Relaxed surfaces of Zr7S6C3 (P-31m)

Miller indices refer to the conventional cell with roughly a = 6.0 Å, c = 9.2 Å. A slab's termination, or an adsorbate's site, needn't be the most stable one. Unless it was free, the lattice is the bulk crystal's, which may come from another functional.

A (0001) slab (6 C, 12 S and 14 Zr atoms), relaxed in RPBE:
32
Lattice="6.0512 0 0 0 10.481 0 0 0 24.0197" pbc="T T F"
Zr 0.014 0 8.011
S 2.145 0 8.992
S 4.991 1.842 8.988
S 4.991 8.639 8.988
S 2.014 3.485 9.085
S 5.027 5.24 9.092
S 2.014 6.996 9.085
Zr 1.034 1.793 10.737
Zr 4.011 3.549 10.729
Zr 1 5.24 10.678
Zr 4.011 6.932 10.729
Zr 1.034 8.688 10.737
Zr 4.023 0 10.774
C 6.031 0 12.001
C 3.019 1.744 12.01
C 0.007 3.497 12.01
C 3.046 5.24 12.019
C 0.007 6.984 12.01
C 3.019 8.737 12.01
Zr 5.053 5.24 13.246
Zr 2.026 0 13.342
Zr 5.066 1.692 13.291
Zr 1.991 3.447 13.283
Zr 1.991 7.034 13.283
Zr 5.066 8.789 13.291
S 4.05 0 14.928
S 1.012 1.756 14.935
S 1.012 8.725 14.935
S 4.086 3.398 15.032
S 0.881 5.24 15.027
S 4.086 7.083 15.032
Zr 3.012 5.24 16.009

A (0001) slab with OH added as an adsorbate (6 C, 1 H, 1 O, 12 S and 14 Zr atoms), relaxed in RPBE with the first 19 atoms held:
34
Lattice="6.0512 0 0 0 10.481 0 0 0 24.0197" pbc="T T F"
Zr 0.014 0 6.761
S 2.145 0 7.742
S 4.991 1.842 7.738
S 4.991 8.639 7.738
S 2.014 3.485 7.835
S 5.027 5.24 7.842
S 2.014 6.996 7.835
Zr 1 5.24 9.428
Zr 4.023 0 9.524
Zr 1.034 1.793 9.487
Zr 4.011 3.549 9.479
Zr 4.011 6.932 9.479
Zr 1.034 8.688 9.487
C 6.031 0 10.751
C 3.019 1.744 10.76
C 0.007 3.497 10.76
C 3.046 5.24 10.769
C 0.007 6.984 10.76
C 3.019 8.737 10.76
Zr 1.995 3.442 12.033
Zr 5.054 5.24 12.003
Zr 1.994 7.038 12.033
Zr 2.026 0 12.091
Zr 5.065 1.693 12.051
Zr 5.063 8.786 12.05
S 4.047 -0.001 13.676
S 1.009 1.752 13.677
S 1.008 8.729 13.677
S 4.07 3.436 13.765
S 0.939 5.24 13.761
S 4.068 7.043 13.764
Zr 3.024 5.239 14.968
O 3.042 5.237 16.904
H 3.058 5.279 17.866

A (0001) slab with CO added as an adsorbate (7 C, 1 O, 12 S and 14 Zr atoms), relaxed in RPBE with the first 19 atoms held:
34
Lattice="6.0512 0 0 0 10.481 0 0 0 24.0197" pbc="T T F"
Zr 0.014 0 6.761
S 2.145 0 7.742
S 4.991 1.842 7.738
S 4.991 8.639 7.738
S 2.014 3.485 7.835
S 5.027 5.24 7.842
S 2.014 6.996 7.835
Zr 1 5.24 9.428
Zr 4.023 0 9.524
Zr 1.034 1.793 9.487
Zr 4.011 3.549 9.479
Zr 4.011 6.932 9.479
Zr 1.034 8.688 9.487
C 6.031 0 10.751
C 3.019 1.744 10.76
C 0.007 3.497 10.76
C 3.046 5.24 10.769
C 0.007 6.984 10.76
C 3.019 8.737 10.76
Zr 5.064 1.693 12.048
Zr 1.996 3.446 12.034
Zr 5.07 5.24 12.002
Zr 1.996 7.035 12.034
Zr 5.064 8.788 12.048
Zr 2.02 0 12.094
S 4.046 0 13.677
S 1.008 1.755 13.68
S 1.009 8.726 13.68
S 4.072 3.421 13.775
S 0.902 5.24 13.763
S 4.072 7.06 13.775
Zr 3.007 5.24 14.881
C 2.703 5.231 17.179
O 2.567 5.226 18.328
